Relaxed structures: Im-3m Li(100) on Pm-3m Ba3SnO(100)

5 cells of Li(100) on 2 of Ba3SnO(100), with [012] along [011]; the film is strained by −1.0% and −1.0% in the plane and +2.0% along its normal. The learned potential PET-MAD placed the film on the substrate, for up to three pairs of terminations. DFT then relaxed up to 6 Å on each side of the interface, with the rest of the substrate held and the rest of the film rigid, and the same atoms of each slab alone.

The interface (Ba18Li35O6Sn6), relaxed in r2SCAN+rVV10:
65
Lattice="5.4378 5.4378 0 -5.4378 5.4378 0 0 0 40.32" pbc="T T F"
Ba -0.009 2.716 7.087
Ba -2.723 5.43 7.081
Ba 2.715 5.43 7.081
Ba -0.009 8.153 7.087
O 2.716 2.717 7.259
O 2.716 8.155 7.259
Sn -0.005 5.436 9.626
Sn 5.433 5.436 9.626
Ba -2.724 8.15 9.815
Ba 2.713 8.15 9.815
O -2.719 2.719 12.541
Ba 0 2.719 12.541
O 2.719 2.719 12.541
Ba -2.719 5.438 12.541
Ba 2.719 5.438 12.541
Ba 0 8.157 12.541
Sn 0 0 15.26
Ba -2.719 2.719 15.26
Ba 2.719 2.719 15.26
Sn 0 5.438 15.26
Ba 2.874 5.456 17.815
O 2.75 2.765 18.007
Ba -2.78 5.427 18.032
Ba 0.018 8.04 17.957
O 2.683 8.116 18.024
Ba -0.008 2.84 18.052
Sn 0.041 0.096 20.394
Ba 2.834 3.007 20.656
Sn -0.225 5.264 20.781
Ba 2.545 7.902 20.804
Li -3.015 5.445 22.025
Li 0.166 2.336 22.4
Li -0.427 10.353 23.044
Li 1.584 5.364 23.087
Li -0.694 7.041 23.071
Li -0.994 4.441 23.997
Li 1.251 8.43 24.567
Li 2.936 3.468 24.679
Li -3.637 6.179 24.685
Li 3.77 6.943 24.728
Li -1.173 6.942 26.144
Li 0.54 2.818 26.179
Li 1.635 5.821 26.152
Li -0.388 10.243 26.293
Li -2.47 3.935 26.432
Li -1.449 1.623 27.999
Li 2.901 3.798 27.999
Li -0.362 4.886 27.999
Li -3.624 5.973 27.999
Li 0.726 8.149 27.999
Li 0.726 2.713 29.716
Li -2.537 3.8 29.716
Li 1.813 5.975 29.716
Li -1.45 7.063 29.716
Li -0.362 10.326 29.716
Li -1.448 1.629 31.435
Li 2.903 3.804 31.435
Li -0.36 4.892 31.435
Li -3.623 5.979 31.435
Li 0.728 8.155 31.435
Li 0.727 2.716 33.318
Li -2.535 3.804 33.318
Li 1.815 5.979 33.318
Li -1.448 7.066 33.318
Li -0.36 10.329 33.318

The strained slab of Im-3m Li(100) alone (Li35), relaxed in r2SCAN+rVV10:
35
Lattice="5.4378 5.4378 0 -5.4378 5.4378 0 0 0 24" pbc="T T F"
Li 0.704 2.707 6.44
Li -2.558 3.795 6.44
Li 1.792 5.97 6.44
Li -1.471 7.057 6.44
Li -0.383 10.32 6.44
Li -1.471 1.619 8.451
Li 2.879 3.794 8.451
Li -0.384 4.881 8.451
Li -3.646 5.969 8.451
Li 0.704 8.144 8.451
Li 0.704 2.705 10.313
Li -2.559 3.793 10.313
Li 1.791 5.968 10.313
Li -1.471 7.055 10.313
Li -0.384 10.318 10.313
Li -1.472 1.617 12
Li 2.879 3.792 12
Li -0.384 4.879 12
Li -3.647 5.967 12
Li 0.703 8.142 12
Li 0.703 2.706 13.717
Li -2.56 3.794 13.717
Li 1.791 5.969 13.717
Li -1.472 7.056 13.717
Li -0.385 10.319 13.717
Li -1.47 1.623 15.437
Li 2.88 3.798 15.437
Li -0.383 4.885 15.437
Li -3.645 5.973 15.437
Li 0.705 8.148 15.437
Li 0.705 2.709 17.319
Li -2.558 3.797 17.319
Li 1.792 5.972 17.319
Li -1.47 7.06 17.319
Li -0.383 10.322 17.319

The interface (Ba18Li35O6Sn6), relaxed in r2SCAN+rVV10:
65
Lattice="5.4378 5.4378 0 -5.4378 5.4378 0 0 0 40.32" pbc="T T F"
Ba 2.71 2.722 6.727
Ba 2.71 8.16 6.727
Sn -0.01 0.01 7.202
Sn -0.01 5.447 7.202
O 2.702 2.726 9.467
O 2.702 8.164 9.467
Ba -0.002 2.728 9.62
Ba -2.727 5.444 9.621
Ba 2.711 5.444 9.621
Ba -0.002 8.166 9.62
Sn 0 0 12.325
Ba -2.719 2.719 12.325
Ba 2.719 2.719 12.325
Sn 0 5.438 12.325
O -2.719 2.719 15.044
Ba 0 2.719 15.044
O 2.719 2.719 15.044
Ba -2.719 5.438 15.044
Ba 2.719 5.438 15.044
Ba 0 8.157 15.044
Ba 2.698 2.852 17.746
Ba 2.744 8.021 17.746
Sn 0.02 5.427 17.802
Sn 5.423 5.444 17.803
Ba -2.715 5.435 20.184
Ba 0.005 8.153 20.294
Ba 0.004 2.716 20.391
O 2.703 2.756 20.434
O 2.742 8.113 20.433
Ba 2.724 5.434 20.774
Li -2.718 2.863 22.317
Li -2.71 8.005 22.319
Li -0.954 5.316 23.33
Li -4.458 5.543 23.335
Li 0.007 8.15 23.759
Li 0.012 2.709 24.544
Li 4.057 4.927 24.722
Li 1.396 5.938 24.733
Li -3.022 3.746 25.092
Li -2.39 7.103 25.092
Li -0.932 4.975 26.707
Li -4.481 5.875 26.704
Li 0.012 8.146 26.727
Li 2.109 3.807 26.778
Li 3.357 7.044 26.782
Li 0.013 2.707 28.477
Li -3.25 3.795 28.477
Li 4.363 4.882 28.477
Li 1.101 5.97 28.477
Li -2.162 7.057 28.477
Li 2.188 3.797 30.194
Li -1.075 4.884 30.194
Li -4.338 5.972 30.194
Li 3.275 7.059 30.194
Li 0.013 8.147 30.194
Li 0.015 2.713 31.913
Li -3.248 3.8 31.913
Li 4.365 4.888 31.913
Li 1.102 5.976 31.913
Li -2.161 7.063 31.913
Li 2.19 3.8 33.796
Li -1.073 4.888 33.796
Li -4.336 5.975 33.796
Li 3.277 7.063 33.796
Li 0.014 8.15 33.796
